Relaxed surfaces of Sr4Sb6O19 (I41/amd)

Miller indices refer to the conventional cell with roughly a = 7.4 Å, c = 31.4 Å. A slab's termination, or an adsorbate's site, needn't be the most stable one. Unless it was free, the lattice is the bulk crystal's, which may come from another functional.

A (1 1 14) slab (190 O, 60 Sb and 40 Sr atoms), relaxed in r2SCAN with the first 112 atoms held:
290
Lattice="10.4595 0 0 0 39.754 0 0 0 25.4891" pbc="T T F"
Sb 2.615 4.248 10.846
Sb 7.845 24.125 10.846
O 3.922 5.735 11.004
O 6.537 25.612 11.004
O 0.734 0.159 11.14
Sr 0.003 10.048 11.14
Sb 5.212 10.074 11.147
O 3.922 13.674 11.062
O 9.725 20.036 11.14
Sr 10.456 29.925 11.14
Sb 5.248 29.951 11.147
O 6.537 33.551 11.062
O 7.11 0.08 11.173
O 3.349 19.957 11.173
O 6.494 6.495 11.331
O 6.537 14.384 11.313
O 3.965 26.372 11.331
O 3.922 34.261 11.313
Sb 7.863 15.924 11.55
Sb 2.597 35.801 11.55
Sr 2.612 15.91 11.573
Sr 7.848 35.787 11.573
O 9.152 17.376 11.672
O 1.307 37.253 11.672
O 1.35 5.44 11.778
O 9.109 25.317 11.778
Sb 0 1.84 11.865
O 1.863 11.778 11.865
O 5.982 11.778 11.865
O 9.152 11.778 11.865
Sb 0 21.717 11.865
O 1.307 31.655 11.865
O 4.478 31.655 11.865
O 8.596 31.655 11.865
O 1.35 18.117 11.952
O 9.109 37.994 11.952
O 9.152 6.181 12.058
O 1.307 26.058 12.058
Sr 2.612 7.646 12.157
Sb 7.863 7.633 12.18
Sb 2.597 27.51 12.18
Sr 7.848 27.523 12.157
O 6.537 9.172 12.417
O 6.494 17.061 12.399
O 3.922 29.049 12.417
O 3.965 36.938 12.399
O 9.725 3.52 12.59
O 3.349 3.599 12.557
Sr 0.003 13.508 12.59
Sb 5.212 13.483 12.583
O 0.734 23.397 12.59
O 7.11 23.476 12.557
Sb 5.248 33.36 12.583
Sr 10.456 33.385 12.59
O 3.922 9.882 12.668
O 3.922 17.822 12.726
O 6.537 29.759 12.668
O 6.537 37.699 12.726
Sb 2.615 19.309 12.885
Sb 7.845 39.186 12.885
O 9.152 0.919 13.043
O 1.307 20.796 13.043
O 9.152 8.859 13.101
O 1.307 28.736 13.101
Sr 5.233 5.232 13.179
Sb 10.441 5.258 13.186
O 8.579 15.142 13.212
O 4.496 15.22 13.179
Sb 0.018 25.135 13.186
Sr 5.227 25.109 13.179
O 1.881 35.019 13.212
O 5.964 35.097 13.179
O 1.265 1.679 13.37
O 1.307 9.568 13.352
O 9.195 21.556 13.37
O 9.152 29.445 13.352
Sb 2.633 11.108 13.589
Sr 7.842 11.094 13.612
Sr 2.618 30.971 13.612
Sb 7.827 30.985 13.589
O 3.922 12.56 13.711
O 6.537 32.437 13.711
O 6.58 0.624 13.817
O 3.88 20.501 13.817
O 0.752 6.962 13.904
O 3.922 6.962 13.904
O 7.093 6.962 13.904
Sb 5.23 16.901 13.904
O 3.367 26.839 13.904
O 6.537 26.839 13.904
O 9.708 26.839 13.904
Sb 5.23 36.778 13.904
O 6.58 13.301 13.991
O 3.88 33.178 13.991
O 3.922 1.365 14.097
O 6.537 21.242 14.097
Sb 2.633 2.817 14.219
Sr 7.842 2.83 14.196
Sr 2.618 22.707 14.196
Sb 7.827 22.694 14.219
O 1.265 12.245 14.438
O 9.195 32.122 14.438
O 1.307 4.356 14.456
O 9.152 24.233 14.456
Sr 5.233 8.692 14.629
Sb 10.441 8.667 14.622
O 5.964 18.581 14.629
O 1.881 18.66 14.596
Sb 0.018 28.544 14.622
Sr 5.227 28.569 14.629
O 4.496 38.458 14.629
O 8.579 38.537 14.596
O 8.546 8.822 7.167
O 6.569 17.514 7.214
O 1.913 28.699 7.167
O 3.89 37.391 7.214
O 4.349 2.779 7.298
O 6.11 22.656 7.298
O 1.406 15.139 7.727
O 9.053 35.016 7.727
O 9.278 1.477 7.824
Sb 10.431 11.416 7.829
O 9.133 15.707 7.839
O 1.181 21.354 7.824
Sb 0.028 31.293 7.829
O 1.326 35.584 7.839
O 9.805 2.675 7.95
O 0.655 22.552 7.95
Sr 2.398 17.413 8.062
Sr 8.062 37.29 8.062
Sr 2.074 2.461 8.21
Sr 8.386 22.338 8.21
O 4.445 5.515 8.344
Sb 8.012 17.156 8.268
O 6.015 25.392 8.344
Sb 2.447 37.033 8.268
O 9.735 13.142 8.464
O 3.339 13.194 8.486
O 3.759 19.497 8.523
O 0.725 33.019 8.464
O 7.12 33.071 8.486
O 6.7 39.374 8.523
O 6.51 7.564 8.623
O 3.949 27.441 8.623
Sb 5.259 3.626 8.674
Sb 5.201 23.503 8.674
Sb 7.793 9.013 8.823
Sb 2.667 28.89 8.823
Sb 0.085 14.87 9.049
O 9.063 18.561 8.978
Sb 10.375 34.747 9.049
O 1.397 38.438 8.978
O 6.877 2.468 9.068
O 1.825 4.641 9.139
O 9.123 10.595 9.074
Sr 5.029 14.815 9.071
O 3.582 22.345 9.068
O 8.634 24.518 9.139
O 1.337 30.472 9.074
Sr 5.43 34.692 9.071
O 1.268 11.229 9.298
O 1.223 19.222 9.312
O 9.192 31.106 9.298
O 9.237 39.099 9.312
Sb 7.854 0.79 9.459
Sb 2.606 20.667 9.459
O 6.488 4.848 9.577
O 3.971 24.725 9.577
O 6.574 10.275 9.702
O 3.853 16.614 9.734
O 3.885 30.152 9.702
O 6.607 36.491 9.734
Sr 8.856 4.311 9.824
Sb 5.316 6.558 9.753
O 7.025 16.541 9.822
O 0.67 16.648 9.82
Sr 1.604 24.188 9.824
Sb 5.144 26.435 9.753
O 3.435 36.418 9.822
O 9.79 36.525 9.82
O 3.987 3.034 10.028
O 6.473 22.911 10.028
O 3.897 10.948 10.071
Sb 2.639 12.444 10.073
Sr 7.861 12.505 10.126
O 6.562 30.825 10.071
Sb 7.82 32.321 10.073
Sr 2.598 32.382 10.126
O 1.282 13.958 10.417
Sr 5.183 18.43 10.364
O 9.177 33.835 10.417
Sr 5.276 38.307 10.364
O 9.016 2.024 10.521
O 4.518 8.28 10.522
O 8.631 8.322 10.483
O 9.136 14.732 10.536
O 1.443 21.901 10.521
O 1.828 28.199 10.483
O 5.942 28.157 10.522
O 1.324 34.609 10.536
Sb 10.404 18.353 10.554
Sb 0.056 38.23 10.554
O 1.261 2.759 10.711
O 9.199 22.636 10.711
O 9.18 5.076 14.66
O 1.279 24.953 14.66
O 9.17 13 14.786
O 1.29 32.877 14.786
O 6.513 16.006 15.046
O 3.946 35.883 15.046
O 6.631 4.652 15.148
Sb 7.837 14.47 15.056
O 3.828 24.529 15.148
Sb 2.622 34.347 15.056
Sb 5.21 0.425 15.201
Sb 5.249 20.302 15.201
O 3.875 4.066 15.347
O 3.402 10.387 15.274
O 6.585 23.943 15.347
O 7.058 30.265 15.274
Sr 10.338 0.399 15.367
O 9.863 10.436 15.375
O 3.945 16.709 15.418
Sr 0.121 20.276 15.367
O 0.596 30.313 15.375
O 6.515 36.586 15.418
Sb 7.874 6.25 15.647
Sb 2.585 26.127 15.647
Sr 2.745 6.299 15.719
O 9.043 7.824 15.721
Sr 7.715 26.176 15.719
O 1.417 27.701 15.721
O 6.01 2.161 15.825
Sr 4.446 14.251 15.842
O 4.45 22.038 15.825
Sr 6.013 34.128 15.842
O 1.848 2.282 16.025
Sb 0.118 12.248 16.022
O 8.611 22.159 16.025
Sb 10.342 32.125 16.022
O 1.306 8.39 16.071
O 9.124 15.659 16.07
O 9.154 28.267 16.071
O 1.335 35.536 16.07
O 9.026 2.218 16.169
O 1.228 13.933 16.227
O 1.434 22.095 16.169
O 9.231 33.81 16.227
O 6.025 6.95 16.316
Sb 2.589 17.978 16.271
O 4.435 26.827 16.316
Sb 7.87 37.855 16.271
Sr 7.586 17.739 16.393
Sr 2.873 37.616 16.393
Sb 5.461 3.957 16.525
O 6.761 13.919 16.529
O 4.055 19.325 16.466
Sb 4.999 23.834 16.525
O 3.699 33.796 16.529
O 6.405 39.202 16.466
Sr 10.293 4.004 16.611
Sr 0.167 23.881 16.611
O 4.044 0.324 16.807
Sb 2.445 9.738 16.821
O 6.415 20.201 16.807
Sb 8.015 29.615 16.821
O 5.175 5.972 16.993
O 1.784 16.404 16.953
O 5.285 25.849 16.993
O 8.675 36.281 16.953
O 9 19.529 17.081
O 1.46 39.406 17.081
O 8.411 5.382 17.214
O 2.048 25.259 17.214
O 1.436 11.232 17.319
O 1.591 19.236 17.285
O 9.023 31.109 17.319
O 8.868 39.113 17.285
Sb 0.091 15.007 17.403
Sb 10.369 34.884 17.403
O 3.717 8.589 17.456
O 9.69 13.023 17.529
O 6.742 28.466 17.456
O 0.769 32.9 17.529
Sb 2.479 1.179 17.572
Sb 7.981 21.056 17.572
Sr 7.486 1.311 17.703
Sr 2.973 21.188 17.703
O 5.55 3.288 18.238
O 4.909 23.165 18.238

A (213) slab (152 O, 48 Sb and 32 Sr atoms), relaxed in r2SCAN with the first 116 atoms held:
232
Lattice="16.3573 0 0 1.6721 16.4532 0 0 0 29.9014" pbc="T T F"
O 3.253 1.03 12.307
O 1.354 3.187 12.316
O 14.672 6.522 12.341
O 12.749 8.678 12.295
O 9.864 12.025 12.283
O 7.909 14.157 12.312
Sr 13.122 4.483 12.545
Sr 2.401 7.234 12.514
Sr 10.58 7.24 12.516
Sb 16.357 9.974 12.534
Sr 3.235 15.465 12.522
Sb 11.435 15.484 12.512
Sb 4.922 4.464 12.555
Sr 5.778 12.707 12.551
Sr 13.956 12.713 12.553
O 1.685 13.425 12.726
O 13.332 0.307 12.751
O 11.432 2.464 12.76
O 8.448 5.791 12.755
O 6.493 7.923 12.784
O 3.608 11.27 12.773
O 5.488 0.05 13.423
O 12.09 11.062 13.429
O 5.153 2.801 13.539
O 3.253 4.958 13.547
O 0.652 5.61 13.468
O 16.627 8.284 13.542
O 14.699 10.441 13.494
O 11.787 13.763 13.56
O 9.837 15.894 13.59
O 11.432 5.487 13.715
O 5.854 5.446 13.988
O 17.376 10.843 13.981
O 12.446 16.366 14
Sb 12.276 1.234 14.097
Sb 4.097 1.269 14.108
Sb 1.585 3.983 14.076
Sr 9.742 3.993 14.095
Sb 7.343 6.734 14.109
Sb 15.521 6.734 14.109
Sr 4.944 9.475 14.122
Sb 13.101 9.485 14.141
Sb 2.409 12.234 14.12
Sb 10.588 12.2 14.109
Sb 8.179 14.961 14.109
O 13.666 2.626 14.236
O 8.831 8.022 14.229
O 3.912 13.556 14.217
O 3.253 7.981 14.502
O 6.521 14.027 14.627
O 16.343 3.028 14.723
O 14.416 5.184 14.675
O 14.033 7.858 14.749
O 11.432 8.511 14.67
O 9.532 10.667 14.679
O 4.57 16.159 14.657
O 2.595 2.406 14.788
O 9.198 13.418 14.794
O 11.077 2.199 15.445
O 8.192 5.546 15.433
O 13 0.043 15.492
O 6.237 7.678 15.462
O 3.253 11.004 15.457
O 1.354 13.161 15.466
Sr 0.729 0.755 15.665
Sr 8.908 0.761 15.666
Sb 14.685 3.495 15.684
Sr 4.106 6.228 15.701
Sr 12.284 6.234 15.703
Sr 1.563 8.986 15.672
Sb 9.763 9.005 15.662
Sb 4.922 14.438 15.705
Sr 13.122 14.456 15.695
O 4.821 1.443 15.934
O 1.936 4.79 15.923
O 16.371 6.946 15.876
O 13.332 10.281 15.901
O 11.432 12.438 15.91
O 8.448 15.765 15.905
O 13.027 3.961 16.644
O 10.418 4.583 16.579
O 5.488 10.024 16.573
O 17.01 15.584 16.618
O 14.955 1.805 16.692
O 10.115 7.284 16.71
O 8.165 9.415 16.741
O 5.153 12.775 16.689
O 3.253 14.931 16.698
O 11.432 15.461 16.865
O 15.704 4.364 17.131
O 5.854 15.42 17.138
O 10.774 9.887 17.15
Sb 12.276 11.208 17.247
Sb 1.585 13.957 17.226
Sr 9.742 13.967 17.245
Sb 5.671 0.255 17.259
Sb 13.849 0.255 17.259
Sr 3.272 2.996 17.272
Sb 11.429 3.006 17.291
Sb 8.916 5.72 17.259
Sb 0.737 5.755 17.27
Sb 6.507 8.482 17.259
Sb 4.097 11.243 17.258
O 7.159 1.543 17.38
O 2.24 7.076 17.367
O 13.666 12.599 17.386
O 1.581 1.502 17.652
O 9.76 2.032 17.82
O 7.86 4.188 17.829
O 4.849 7.548 17.777
O 2.898 9.679 17.807
O 14.416 15.158 17.825
O 12.361 1.379 17.9
O 7.526 6.939 17.945
O 2.595 12.38 17.938
O 16.343 13.002 17.873
O 14.234 13.218 7.274
O 16.849 15.492 7.838
Sb 15.445 14.281 8.158
O 3.08 15.993 8.311
O 3.248 9.697 9.171
O 16.351 12.933 9.182
O 14.208 15.3 9.204
Sr 14.822 10.762 9.326
Sr 3.946 13.795 9.28
Sr 12.079 13.779 9.307
Sb 17.994 16.382 9.403
O 10.231 3.418 9.543
Sb 6.601 10.939 9.479
O 3.438 1.464 9.613
O 9.316 4.549 9.572
O 13.247 8.873 9.561
O 10.148 12.272 9.61
O 7.847 14.145 9.693
O 6.625 8.984 9.903
O 14.633 0.513 10.171
O 11.96 1.283 10.311
O 7.303 6.449 10.329
O 2.314 12.15 10.327
O 4.958 11.532 10.398
O 13.191 12.029 10.413
O 1.883 14.765 10.462
O 0.856 1.076 10.749
Sr 11.44 10.594 10.83
Sr 6.695 16.036 10.85
O 12.503 6.332 10.876
Sb 3.261 10.469 10.871
Sb 8.989 13.163 10.871
Sb 2.516 2.26 11.03
Sb 5.818 7.668 11.027
Sb 13.785 7.739 10.996
O 7.59 11.607 11.003
Sb 17.162 13.197 10.999
Sb 14.708 16.114 10.955
Sb 10.438 2.152 11.101
O 3.788 3.738 11.131
Sb 8.023 4.813 11.087
O 15.387 9 11.095
O 10.493 14.538 11.088
O 4.899 14.516 11.241
O 6.443 3.882 11.441
O 9.346 0.666 11.454
O 4.651 6.201 11.464
O 16.048 11.649 11.508
O 15.649 14.385 11.466
O 13.092 15.086 11.529
O 4.37 8.89 11.624
O 1.671 9.526 11.597
O 9.06 3.336 11.902
O 1.756 4.525 18.49
O 11.035 12.231 18.623
O 8.085 15.516 18.595
O 4.615 1.275 18.697
Sb 8.137 2.528 18.712
O 12.943 10.068 18.685
O 16.068 6.415 18.847
Sb 3.283 7.991 18.839
Sb 14.657 13.479 18.833
Sr 8.912 10.627 18.886
Sr 17.088 10.84 18.899
Sr 4.042 16.209 18.854
Sr 12.328 16.242 18.945
O 11.443 3.789 19.031
O 9.68 5.976 19.034
Sr 11.413 7.878 19.026
O 6.758 9.306 19.024
O 2.053 14.649 19.02
O 14.676 0.412 19.067
Sr 16.287 2.535 19.114
O 4.75 11.363 19.102
O 4.37 3.922 19.19
O 15.252 9.062 19.574
O 1.59 8.578 19.728
O 10.316 14.681 19.686
O 14.935 11.812 19.817
O 12.998 13.988 19.784
O 8.471 0.9 19.862
O 6.922 3.182 20.09
Sb 2.783 4.532 20.208
O 3.205 6.402 20.15
Sb 5.183 2.367 20.256
Sb 16.332 7.668 20.26
O 4.231 8.826 20.291
O 9.711 8.866 20.251
O 15.657 14.426 20.265
Sb 17.295 15.586 20.321
Sb 8.881 15.859 20.306
Sr 7.873 7.425 20.364
O 7.045 11.825 20.411
O 0.549 0.523 20.491
Sb 13.797 10.217 20.51
Sb 5.679 10.271 20.523
Sb 11.395 13.053 20.477
Sr 3.226 12.812 20.64
O 9.685 11.955 20.946
O 5.91 0.708 21.046
O 12.675 8.73 21.004
O 1.29 3.889 21.06
O 1.498 11.341 21.069
O 12.346 11.464 21.113
O 8.015 14.516 21.365
O 3.945 3.037 21.506
O 6.789 9.215 21.653
O 17.823 14.436 21.748
O 4.472 11.059 21.799
Sb 8.074 12.593 21.876
O 16.713 7.391 22.019
Sr 2.56 9.485 21.975
Sr 10.818 9.829 22.009
Sr 16.05 12.563 21.977
O 14.837 10.452 22.077
O 11.242 13.926 22.13
